Relaxed point defects in ZrRh2Cu (P4/mmm)

Each is one defect in a periodic cell, named by the atoms that it adds and removes. Nearby atoms may have rearranged, and its site needn't be the most stable one. Unless it was free, the lattice is the bulk crystal's, which may come from another functional.

One Zr vacancy (Cu12Rh24Zr11), relaxed in r2SCAN:
47
Lattice="4.0147 -4.0147 -7.3234 -8.0294 4.0147 -3.6617 4.0147 8.0294 3.6617" pbc="T T T"
Rh -2.083 0.006 -9.245
Zr -0.053 0.003 -7.38
Cu 2.026 -2.023 -7.329
Cu -2.026 2.003 -7.348
Zr -0.005 4.02 -7.322
Cu -1.993 6.033 -7.318
Rh 4.011 -2.07 -5.572
Rh -0.005 6.081 -5.564
Rh -2.007 0 -5.493
Rh 1.992 0.002 -5.514
Rh -4.008 1.99 -5.47
Rh -0.003 1.995 -5.502
Rh 4.01 1.995 -5.472
Rh -2.01 4.006 -5.497
Rh 2.003 4.006 -5.492
Rh -6.09 4.006 -5.409
Cu 2.007 -2.007 -3.662
Zr 0.005 -0.003 -3.657
Zr 3.97 -0.042 -3.658
Zr -4.018 4.016 -3.666
Zr 0 4.015 -3.662
Zr 4.018 4.013 -3.658
Cu -1.992 6.033 -3.685
Cu 1.985 6.024 -3.687
Zr -0.005 8.033 -3.666
Cu -1.985 2.005 -3.636
Cu 1.992 1.997 -3.638
Rh 6.09 4.023 -1.914
Rh -4.01 6.035 -1.851
Rh 4.008 6.039 -1.854
Rh 0.005 1.948 -1.76
Rh -4.015 2.007 -1.831
Rh 4.015 2.007 -1.831
Rh -2.003 4.024 -1.832
Rh 2.01 4.024 -1.826
Rh 0.003 6.035 -1.821
Rh -1.992 8.028 -1.809
Rh -4.011 10.1 -1.751
Cu 1.993 1.996 -0.005
Zr 0.005 4.01 -0.002
Zr 4.06 4.056 -0.003
Cu -2.007 6.022 0
Cu 2.026 6.027 0.024
Cu -2.026 10.052 0.006
Zr 0.053 8.026 0.057
Rh 2.007 4.015 1.831
Rh 2.083 8.024 1.922

One Rh vacancy (Cu12Rh23Zr12), relaxed in r2SCAN:
47
Lattice="4.0147 -4.0147 -7.3234 -8.0294 4.0147 -3.6617 4.0147 8.0294 3.6617" pbc="T T T"
Rh -2.017 0.05 -9.164
Rh -2.018 3.961 -9.153
Zr -4.014 3.973 -7.36
Zr 4.014 -3.973 -7.287
Cu 1.978 -2.004 -7.34
Zr 0 0 -7.323
Cu -1.978 2.004 -7.307
Zr 0.022 4.007 -7.323
Rh 2.017 -0.05 -5.483
Rh -2.017 0.01 -5.508
Rh -4.015 2.002 -5.537
Rh 0.035 1.997 -5.471
Rh 4.015 2.001 -5.486
Rh -1.997 3.995 -5.514
Rh 2.007 4.015 -5.493
Rh -3.981 6.007 -5.525
Rh 0 6.028 -5.5
Cu -2.007 2.007 -3.662
Cu 6.022 2.007 -3.662
Zr -3.993 4.023 -3.682
Zr 0.002 4.022 -3.657
Zr 3.993 4.022 -3.662
Cu -5.992 6.02 -3.689
Cu -1.992 6.03 -3.67
Cu 1.994 6.036 -3.661
Zr 0.001 8.063 -3.708
Zr -0.022 -0.008 -3.641
Cu 2.016 1.994 -3.647
Rh -1.997 8.036 -1.854
Rh 2.007 0 -1.831
Rh 0 2.012 -1.787
Rh -1.998 4.004 -1.815
Rh 1.997 4.008 -1.807
Rh 6.032 4.069 -1.832
Rh -4.011 6.018 -1.837
Rh 0 6.022 -1.831
Rh 4.011 6.026 -1.825
Zr -0.001 3.981 0.046
Zr 4.015 4.015 0
Cu -1.994 6.008 0
Cu 1.992 6.014 0.009
Cu 5.992 6.025 0.027
Zr -0.002 8.022 -0.004
Cu -2.016 10.05 -0.014
Rh -0.035 10.047 1.81
Rh 3.981 6.037 1.863
Rh 1.997 8.049 1.853

One Cu vacancy (Cu11Rh24Zr12), relaxed in r2SCAN:
47
Lattice="4.0147 -4.0147 -7.3234 -8.0294 4.0147 -3.6617 4.0147 8.0294 3.6617" pbc="T T T"
Rh -2.012 0.009 -9.11
Rh -4.014 1.998 -9.11
Rh -2.002 4.006 -9.115
Cu 2.023 -2.011 -7.329
Zr 0.013 -0.023 -7.306
Cu -2.01 2.005 -7.307
Cu 2.034 1.983 -7.312
Zr 0.005 4.028 -7.302
Rh 2.026 -0.015 -5.505
Rh -4.027 2.025 -5.475
Rh 0 2.007 -5.493
Rh 4.027 1.989 -5.51
Rh -2.026 4.029 -5.48
Rh 2.011 4.017 -5.497
Rh 0.003 6.047 -5.504
Zr -0.005 -0.013 -3.683
Zr 4.015 0 -3.662
Cu -2.034 2.032 -3.673
Cu 2.01 2.01 -3.678
Cu 6.048 2.037 -3.668
Zr -0.013 4.038 -3.68
Zr 4.032 4.028 -3.693
Zr -4.096 4.108 -3.656
Cu -2.023 6.026 -3.656
Cu 2.007 6.022 -3.662
Zr -4.086 7.951 -3.657
Cu -2.033 10.007 -3.655
Zr -0.017 8.016 -3.63
Rh 2.002 0.008 -1.87
Rh -4.017 2.028 -1.853
Rh -0.002 2.009 -1.885
Rh 4.014 2.017 -1.875
Rh 2.012 4.006 -1.875
Rh -2.007 4.015 -1.831
Rh 6.022 4.015 -1.831
Rh -4.013 6.021 -1.776
Rh 0.002 6.002 -1.808
Rh 4.012 5.997 -1.819
Rh -2.025 8.019 -1.827
Rh 2.004 8.027 -1.826
Zr 0.072 0.079 -0.004
Zr 0.082 3.921 -0.006
Cu 2.01 6.003 0.002
Zr 0 8.029 0
Cu -2.01 10.055 -0.002
Rh 4.015 6.022 1.831
Rh 2.025 8.039 1.827
